Relaxed crystal structures

Rb3AuGe4 (Pmmn), relaxed in HSE06:
{"group": "Pmmn", "origin": 2, "cell": {"a": 6.971, "b": 12.591, "c": 6.18}, "sites": [["Rb", "2a", 0.25, 0.25, 0.0724], ["Rb", "4e", 0.25, 0.0148, 0.6659], ["Au", "2b", 0.25, 0.75, 0.8086], ["Ge", "4e", 0.25, 0.6413, 0.1735], ["Ge", "4f", 0.5547, 0.25, 0.5598]]}

GeH (P63mc), relaxed in HSE06:
{"group": "P6_3mc", "cell": {"a": 4.028, "c": 11.804}, "sites": [["Ge", "2a", 0, 0, 0], ["Ge", "2b", "1/3", "2/3", 0.0622], ["H", "2a", 0, 0, 0.8696], ["H", "2b", "1/3", "2/3", 0.1926]]}

LaMgGeH (P4/nmm), relaxed in HSE06:
{"group": "P4/nmm", "origin": 2, "cell": {"a": 4.326, "c": 8.065}, "sites": [["La", "2c", 0.25, 0.25, 0.1417], ["Mg", "2b", 0.75, 0.25, 0.5], ["Ge", "2c", 0.25, 0.25, 0.7127], ["H", "2a", 0.75, 0.25, 0]]}

LiGe (I41/a), relaxed in HSE06:
{"group": "I4_1/a", "origin": 2, "cell": {"a": 9.714, "c": 5.791}, "sites": [["Li", "16f", 0.0802, 0.884, 0.0658], ["Ge", "16f", 0.1077, 0.9483, 0.6054]]}

CaAlGeH (P3m1), relaxed in HSE06:
{"group": "P3m1", "cell": {"a": 4.155, "c": 4.756}, "sites": [["Ca", "1a", 0, 0, 0], ["Al", "1c", "2/3", "1/3", 0.5454], ["Ge", "1b", "1/3", "2/3", 0.4269], ["H", "1c", "2/3", "1/3", 0.91]]}

LaBeGeH (P3m1), relaxed in HSE06:
{"group": "P3m1", "cell": {"a": 4.079, "c": 4.371}, "sites": [["La", "1a", 0, 0, 0], ["Be", "1c", "2/3", "1/3", 0.5475], ["Ge", "1b", "1/3", "2/3", 0.4766], ["H", "1c", "2/3", "1/3", 0.894]]}

LiThGeH (P-6m2), relaxed in r2SCAN:
{"group": "P-6m2", "cell": {"a": 4.249, "c": 4.141}, "sites": [["Li", "1a", 0, 0, 0], ["Th", "1d", "1/3", "2/3", 0.5], ["Ge", "1e", "2/3", "1/3", 0], ["H", "1b", 0, 0, 0.5]]}

LaMgGeH (P-6m2), relaxed in r2SCAN:
{"group": "P-6m2", "cell": {"a": 4.45, "c": 4.411}, "sites": [["La", "1a", 0, 0, 0], ["Mg", "1d", "1/3", "2/3", 0.5], ["Ge", "1f", "2/3", "1/3", 0.5], ["H", "1c", "1/3", "2/3", 0]]}

LaMgGeH (P-6m2), relaxed in HSE06:
{"group": "P-6m2", "cell": {"a": 4.447, "c": 4.39}, "sites": [["La", "1a", 0, 0, 0], ["Mg", "1d", "1/3", "2/3", 0.5], ["Ge", "1f", "2/3", "1/3", 0.5], ["H", "1c", "1/3", "2/3", 0]]}

LaZnGeH (P3m1), relaxed in r2SCAN:
{"group": "P3m1", "cell": {"a": 4.255, "c": 4.47}, "sites": [["La", "1a", 0, 0, 0], ["Zn", "1c", "2/3", "1/3", 0.5298], ["Ge", "1b", "1/3", "2/3", 0.4663], ["H", "1c", "2/3", "1/3", 0.9383]]}

AcMgGeH (P-6m2), relaxed in HSE06:
{"group": "P-6m2", "cell": {"a": 4.533, "c": 4.572}, "sites": [["Ac", "1a", 0, 0, 0], ["Mg", "1d", "1/3", "2/3", 0.5], ["Ge", "1f", "2/3", "1/3", 0.5], ["H", "1c", "1/3", "2/3", 0]]}

NaThGeH (P-6m2), relaxed in r2SCAN:
{"group": "P-6m2", "cell": {"a": 4.476, "c": 4.255}, "sites": [["Th", "1a", 0, 0, 0], ["Na", "1d", "1/3", "2/3", 0.5], ["Ge", "1f", "2/3", "1/3", 0.5], ["H", "1c", "1/3", "2/3", 0]]}
